Relaxed structures: amorphous As31Ge19Se50

A learned potential made each cell by melting and quenching, and set its density. DFT then relaxed only the atoms.

A cell of the glass (As24Ge15Se39), relaxed in r2SCAN-D3:
78
Lattice="13.2728 0 0 0 13.2728 0 0 0 13.2728" pbc="T T T"
As 1.349 0.407 0.149
Ge 2.542 2.542 0.186
As 4.623 12.04 0.349
Se 10.669 6.42 0.382
As 4.462 9.538 0.355
As 8.353 0.25 0.67
Ge 10.693 1.023 0.852
As 6.478 3.349 0.926
Ge 9.46 4.485 0.993
As 2.194 9.073 1.285
Se 11.711 9.246 1.779
As 2.661 12.461 1.83
Se 11.035 3.056 2.048
As 9.685 7.934 2.003
Se 8.477 11.482 1.992
Se 3.547 3.231 2.231
Se 7.556 5.099 2.275
Se 12.135 12.992 2.265
Se 5.805 9.431 2.377
As 7.514 1.689 2.549
Se 2.78 7.097 2.567
Ge 10.717 11.191 2.659
Ge 3.682 1.021 3.117
Se 5.873 0.077 3.272
As 12.623 6.499 3.85
Ge 4.452 8.182 3.863
As 10.134 6.779 4.163
Se 12.927 4.272 4.725
Se 7.7 9.47 4.971
Ge 2.172 4.1 5.11
Se 10.865 10.968 5.067
Se 2.476 1.307 5.173
Se 5.35 6.549 5.26
Se 3.107 9.647 5.278
Ge 8.327 11.878 5.327
As 9.848 8.747 5.699
Se 5.753 2.743 5.765
Se 12.96 7.963 5.755
As 2.008 7.531 6.015
Se 9.566 1.519 6.387
Se 5.254 12.186 6.678
Ge 4.206 1.322 7.105
Ge 7.536 2.558 7.236
Ge 6.274 7.719 7.319
Se 2.006 4.104 7.591
Se 8.325 4.741 7.668
Ge 4.232 9.328 7.744
As 13.13 5.053 7.873
Se 8.779 11.552 7.943
Se 2.099 8.274 8.27
As 9.85 0.468 8.519
Ge 6.609 12.424 8.547
Se 12.087 12.899 8.583
As 4.996 6.027 8.799
As 10.308 6.717 9
Se 11.941 3.364 9.193
Se 11.367 8.883 9.153
Se 6.803 1.443 9.255
Se 2.91 12.602 9.638
As 7.098 5.155 9.72
As 0.292 6.332 10.026
As 3.927 10.438 10.046
Se 8.318 7.233 10.215
Se 6.187 11.12 10.486
As 11.46 5.19 10.684
Se 4.936 7.452 10.739
As 2.025 4.775 10.868
Ge 11.739 12.569 10.943
As 11.359 9.421 11.502
Se 0.039 10.891 11.522
Se 9.815 11.332 11.548
Se 4.222 2.153 11.8
Se 11.638 1.44 11.943
Ge 3.252 13.209 11.906
As 3.323 6.401 12.232
Se 1.532 8.004 12.508
Se 8.367 3.238 12.581
Se 0.987 4.268 12.975

A cell of the glass (As24Ge15Se39), relaxed in r2SCAN-D3:
78
Lattice="13.2728 0 0 0 13.2728 0 0 0 13.2728" pbc="T T T"
As 11.798 3.716 0.224
Se 3.598 10.622 0.161
As 7.837 1.213 0.307
As 4.55 2.871 0.368
Se 2.173 0.415 0.544
Se 3.651 6.734 0.962
Ge 5.577 11.623 1.038
As 2.203 2.75 1.164
Se 12.629 5.578 1.529
Ge 10.521 11.843 1.597
As 9.822 3.529 1.68
Se 6.556 9.561 1.755
Se 0.412 9.886 2.151
As 8.309 12.912 2.172
Se 5.686 3.55 2.326
Se 12.207 0.074 2.396
Ge 2.647 10.694 2.358
Se 10.233 9.657 2.594
Ge 4.982 5.775 2.65
As 2.647 13.119 2.828
Se 5.089 13.097 2.862
Ge 10.808 1.869 3.174
As 10.903 5.22 3.178
Se 7.145 6.375 3.334
As 3.909 8.783 3.466
As 8.052 10.25 3.483
Se 8.898 0.812 4.139
Se 3.033 5.534 4.216
Ge 0.081 9.75 4.519
Se 11.85 3.454 4.598
Ge 7.414 8.269 4.792
Se 0.117 7.434 4.976
As 2.493 7.704 5.321
Se 5.221 9.246 5.402
Se 3.849 2.342 5.491
Se 1.986 10.778 5.603
Se 11.662 10.867 5.74
Se 0.281 1.049 5.956
Ge 3.808 4.549 6.274
Se 8.763 7.756 6.495
Ge 0.259 12.045 6.632
Se 5.779 5.72 6.863
As 6.488 1.731 7.221
As 6.397 12.042 7.321
Se 1.926 4.837 7.667
Se 4.032 12.471 7.693
As 4.096 1.585 7.804
Se 9.149 4.6 7.792
Se 10.248 0.652 8.122
Ge 12.558 1.135 8.123
Ge 6.865 4.013 8.11
As 6.44 9.743 8.286
Se 12.474 7.359 8.973
Se 0.36 12.426 8.975
Se 7.149 0.316 9.056
Ge 10.135 2.833 9.075
As 2.631 9.037 9.098
Se 12.502 3.225 9.242
Ge 2.575 6.53 9.225
Se 8.231 10.395 9.711
As 11.418 9.259 10.048
As 9.169 8.218 10.069
As 4.754 9.792 10.107
Se 5.939 4.039 10.302
Ge 4.555 5.94 10.562
As 0.62 6.655 10.767
Se 5.814 7.856 11.123
As 9.032 3.131 11.225
Se 1.753 8.705 11.345
As 10.551 5.03 11.763
Se 1.643 3.789 12.318
Se 9.909 1.205 12.357
As 9.085 8.457 12.539
Se 6.676 12.645 12.477
As 11.528 8.925 12.559
Se 11.112 11.335 12.59
Ge 3.725 4.95 12.653
Se 8.919 6.141 13.15

A cell of the glass (As24Ge15Se39), relaxed in r2SCAN-D3:
78
Lattice="13.2728 0 0 0 13.2728 0 0 0 13.2728" pbc="T T T"
As 5.945 12.297 0.18
Ge 11.828 11.667 0.364
Ge 3.394 9.83 0.475
Se 10.426 9.772 0.793
As 5.861 9.857 0.876
As 12.205 2.29 1.037
Se 4.013 2.111 1.196
As 10.638 0.406 1.255
Ge 0.817 11.372 1.472
As 7.465 5.479 2.01
Se 7.197 13.189 2.043
Se 1.767 9.266 2.13
Se 9.587 4.291 2.215
As 2.907 3.796 2.49
Ge 5.46 1.275 2.862
Se 4.556 6.661 3.183
Se 5.748 10.263 3.229
Se 8.324 7.336 3.311
Ge 8.819 2.319 3.405
As 0.486 12.751 3.545
Se 11.555 11.806 3.756
As 1.406 2.507 3.973
Ge 6.25 8.124 4.097
Se 6.395 2.992 4.238
Se 4.214 13.11 4.299
As 4.36 4.607 4.407
Se 1.305 4.667 5.045
As 1.89 11.479 5.157
Se 9.855 9.241 5.401
As 3.186 1.604 5.549
Se 10.462 2.472 5.524
Se 0.3 9.732 5.878
Ge 11.393 10.959 5.989
Se 6.059 8.787 6.37
Se 6.946 4.901 6.507
Se 7.946 12.781 6.486
As 8.978 5.875 6.643
Se 0.021 1.32 7.016
As 2.003 13.232 6.998
Ge 9.922 0.681 7.141
Ge 0.905 3.582 7.192
Se 2.476 7.291 7.166
Ge 8.291 9.136 7.203
Ge 10.355 3.957 7.55
As 11.577 12.351 7.875
Ge 1.087 8.978 8.104
Se 12.505 4.899 8.208
Se 2.953 3.608 8.409
As 8.285 11.319 8.378
Se 8.863 7.343 8.656
As 4.146 6.799 8.81
As 5.871 11.524 8.883
Se 9.604 2.161 8.986
Se 12.313 8.441 9.131
Se 2.366 10.513 9.324
Se 6.561 4.645 9.841
As 2.454 5.34 9.992
As 6.812 0.237 10.109
Ge 3.843 8.829 10.19
Se 4.668 1.083 10.72
Se 5.881 9.937 10.693
As 12.341 1.015 11.139
Se 10.193 5.03 11.054
Se 11.926 11.925 11.259
Ge 5.351 3.274 11.366
As 12.928 8.765 11.467
Ge 7.941 4.891 11.757
As 10.43 8.706 11.892
Se 3.357 4.376 12.013
Se 7.833 12.352 11.997
Se 3.125 7.968 12.256
Se 13.205 6.563 12.381
As 10.468 1.844 12.59
Se 0.681 1.407 12.892
As 10.855 6.467 12.923
Se 7.082 3.036 12.992
Se 7.645 6.764 13.192
Se 2.5 11.961 13.157

A cell of the glass (As26Ge15Se41), relaxed in r2SCAN-D3:
82
Lattice="13.4959 0 0 0 13.4959 0 0 0 13.4959" pbc="T T T"
Se 2.135 1.784 0.121
Se 10.669 10.028 0.22
Ge 5.433 10.67 0.23
As 10.221 13.3 0.233
Se 6.698 6.703 0.436
Se 4.983 12.987 0.372
As 12.859 4.36 0.554
Se 8.625 1.605 0.748
Se 0.656 9.891 0.776
As 4.745 5.446 1.139
As 13.453 2.014 1.209
Se 3.999 9.023 1.343
Se 7.394 10.574 1.739
As 11.398 6.908 1.983
Ge 12.189 10.184 2.047
Se 6.047 3.668 2.166
Se 13.218 5.499 2.649
Se 9.393 5.715 2.617
Ge 6.329 12.871 2.554
Se 12.424 12.386 2.923
As 3.771 6.662 3.066
Ge 5.589 9.497 3.082
Se 11.713 8.582 3.703
Se 11.352 2.638 3.947
Se 2.074 2.273 4.16
Se 5.672 7.404 4.243
Se 5.033 11.49 4.218
As 4.383 1.554 4.468
As 5.432 3.884 4.458
Ge 9.878 4.403 4.541
Se 8.068 0.954 5.111
Ge 11.652 12.57 5.159
Ge 7.695 3.302 5.338
Se 1.879 11.951 5.298
Ge 10.38 1.119 5.491
Se 10.032 10.913 5.704
As 11.251 6.006 5.829
As 0.763 2.02 6.127
Se 9.234 7.2 6.219
Se 2.112 8.453 6.357
As 0.185 13.068 6.535
As 1.859 6.089 6.743
As 4.569 1.096 6.847
Ge 3.38 12.46 7.105
Se 4.057 5.502 7.554
As 12.278 9.18 7.554
Se 7.494 3.874 7.658
Se 10.716 1.582 7.843
Se 4.801 10.682 7.8
As 2.524 2.044 7.889
As 9.687 11.611 8.031
As 11.868 4.939 8.093
Ge 10.152 8.079 8.197
As 3.383 8.874 8.384
Ge 8.552 2.101 8.788
Se 11.908 11.161 8.833
As 0.61 5.887 8.888
Se 8.527 9.666 8.861
As 1.891 13.329 8.884
Se 7.084 0.227 9.103
Ge 0.031 8.224 9.417
Se 10.398 6.08 9.544
Se 1.694 9.91 9.807
Ge 4.388 5.607 9.937
Se 6.636 6.353 10.058
Se 0.228 2.627 10.36
Se 3.454 13.24 10.8
Se 9.087 3.025 10.89
Se 4.166 3.397 10.876
As 13.21 0.403 11.136
Se 12.266 8.072 11.436
Se 9.78 12.83 11.411
As 7.399 13.179 11.402
Se 3.456 7.123 11.508
Se 6.172 9.891 11.577
Ge 1.979 3.426 11.779
Ge 5.782 7.583 11.938
As 7.378 2.03 12.279
As 12.662 10.236 12.355
As 1.736 13.139 12.432
As 11.846 1.505 12.864
Se 1.336 5.313 13.025

A cell of the glass (As24Ge15Se39), relaxed in r2SCAN-D3:
78
Lattice="13.2728 0 0 0 13.2728 0 0 0 13.2728" pbc="T T T"
As 3.688 10.437 0.013
Se 7.836 8.565 0.279
As 4.86 6.953 0.51
As 13.164 8.794 0.627
Ge 9.478 0.857 0.777
As 5.496 4.543 0.823
As 0.003 11.287 0.813
Se 5.459 12.075 0.845
Se 7.307 1.813 0.917
Se 9.55 11.631 0.882
Se 3.391 3.531 1.405
Ge 2.159 5.549 1.574
Se 13.185 4.919 1.768
Se 10.819 1.543 2.634
As 9.838 3.777 2.67
Se 2.454 12.623 2.881
As 7.691 2.711 3.137
As 6.497 4.873 3.084
As 2.496 9.128 3.245
Ge 4.717 11.934 3.175
As 3.238 6.759 3.459
Se 4.753 9.679 3.912
As 4.152 1.894 4.129
Ge 13.062 5.45 4.069
Se 11.664 7.345 4.088
Se 12.703 10.631 4.283
Se 5.836 0.173 4.607
Se 8.775 11.604 4.596
As 4.947 4.161 4.91
Se 1.871 5.765 5.126
Se 8.166 7.74 5.103
As 9.95 3.951 5.171
Se 12.757 12.789 5.181
Ge 1.834 12.902 5.186
Se 12.3 3.665 5.403
As 1.188 9.352 5.451
Ge 10.125 6.418 5.663
Se 2.668 1.679 6.022
Se 9.185 0.01 6.239
Ge 8.735 9.804 6.15
Se 6.716 3.587 6.37
Se 2.432 11.033 6.55
Se 10.767 9.822 7.232
Se 5.016 6.864 7.52
Se 6.912 10.377 7.629
As 7.054 5.646 7.695
Se 10.798 6.176 7.915
Ge 7.853 12.485 8.091
Se 6.155 0.792 8.58
Se 9.545 2.338 8.629
Se 0.772 3.395 8.695
Se 1.726 6.835 8.652
Ge 10.009 8.283 9.007
Se 12.623 13.108 9.341
Se 2.997 0.12 9.493
As 3.91 6.452 9.66
Ge 6.573 4.366 9.773
Ge 1.096 1.426 9.918
Se 4.223 4.059 9.936
As 7.577 2.074 10.044
Ge 10.589 0.749 10.086
Se 12.278 9.237 10.065
Se 9.148 12.112 10.084
As 2.151 11.342 10.458
Ge 0.446 7.353 10.579
Ge 12.532 3.497 10.678
Se 4.396 10.497 10.972
Se 12.167 5.819 11.417
Se 7.737 5.496 11.587
As 6.416 7.497 11.89
Se 0.98 2.289 12.079
Se 10.617 1.875 12.195
As 1.731 8.502 12.332
As 11.238 8.954 12.264
As 11.377 11.447 12.459
As 2.783 6.298 12.629
Ge 7.467 10.839 12.691
As 1.961 12.202 12.824

A cell of the glass (As24Ge15Se39), relaxed in r2SCAN-D3:
78
Lattice="13.2728 0 0 0 13.2728 0 0 0 13.2728" pbc="T T T"
Ge 6.579 8.023 0.021
Se 2.633 4.604 0.14
Se 7.051 10.354 0.089
Se 10.142 12.433 0.097
Ge 3.789 2.552 0.239
Se 0.566 10.536 0.503
Ge 9.168 10.547 1.147
Se 10.464 8.58 1.199
As 0.444 0.49 1.438
As 13.002 2.861 1.577
As 6.352 1.131 1.656
Ge 11.396 13.185 1.964
Se 0.314 6.833 2.215
Se 7.044 7.226 2.232
As 5.61 5.318 2.311
Se 4.111 1.651 2.413
Ge 2.048 5.233 2.4
Se 10.85 2.207 2.458
Se 7.614 2.229 3.315
Se 8.85 11.138 3.424
Se 1.228 3.289 3.468
Se 3.806 6.248 3.607
As 11.245 11.337 3.621
Se 9.887 5.209 3.913
As 6.226 3.949 4.325
As 9.723 7.535 4.506
Se 2.543 12.224 4.886
Se 12.784 1.084 5.076
As 13.094 6.054 5.32
As 8.26 4.656 5.608
As 11.142 12.692 5.701
Se 6.13 11.043 5.834
Se 11.63 7.859 5.946
As 7.681 7.049 6.034
Se 5.497 1.37 6.229
Ge 1.377 0.382 6.376
Ge 3.827 10.972 6.432
Se 3.328 8.643 6.516
Se 2.126 2.603 6.823
Se 12.532 11.011 6.812
Se 1.115 6.074 7.292
As 6.203 12.731 7.568
Se 11.462 3.989 7.747
As 4.717 4.83 7.772
As 1.344 8.495 7.831
As 4.208 2.366 7.988
Se 8.98 7.298 8.053
Se 8.545 1.874 8.204
As 0.548 12.368 8.293
Se 4.047 12.045 8.541
As 11.947 0.703 8.576
Ge 9.532 4.01 9.205
Ge 12.726 5.381 9.222
Se 5.687 8.721 9.358
As 6.394 4.661 9.564
Ge 7.212 6.965 9.619
Se 10.662 12.286 9.72
As 4.046 5.043 10.15
Ge 9.133 0.752 10.156
Se 1.894 8.387 10.202
Se 0.721 3.682 10.492
Ge 4.061 7.488 10.528
Ge 10.884 6.606 10.624
Ge 12.506 1.874 10.693
Se 11.562 9.005 10.722
As 5.942 1.674 10.982
Se 7.265 13.013 11.259
As 3.427 1.09 11.488
Se 10.277 2.483 11.484
As 1.221 11.604 11.73
Se 8.073 6.817 11.877
As 0.728 0.704 12.32
Se 3.553 12.125 12.359
Se 11.402 5.581 12.772
Se 4.238 7.912 12.897
Ge 12.295 8.882 12.938
Se 6.249 2.923 13.119
As 0.188 6.729 13.061
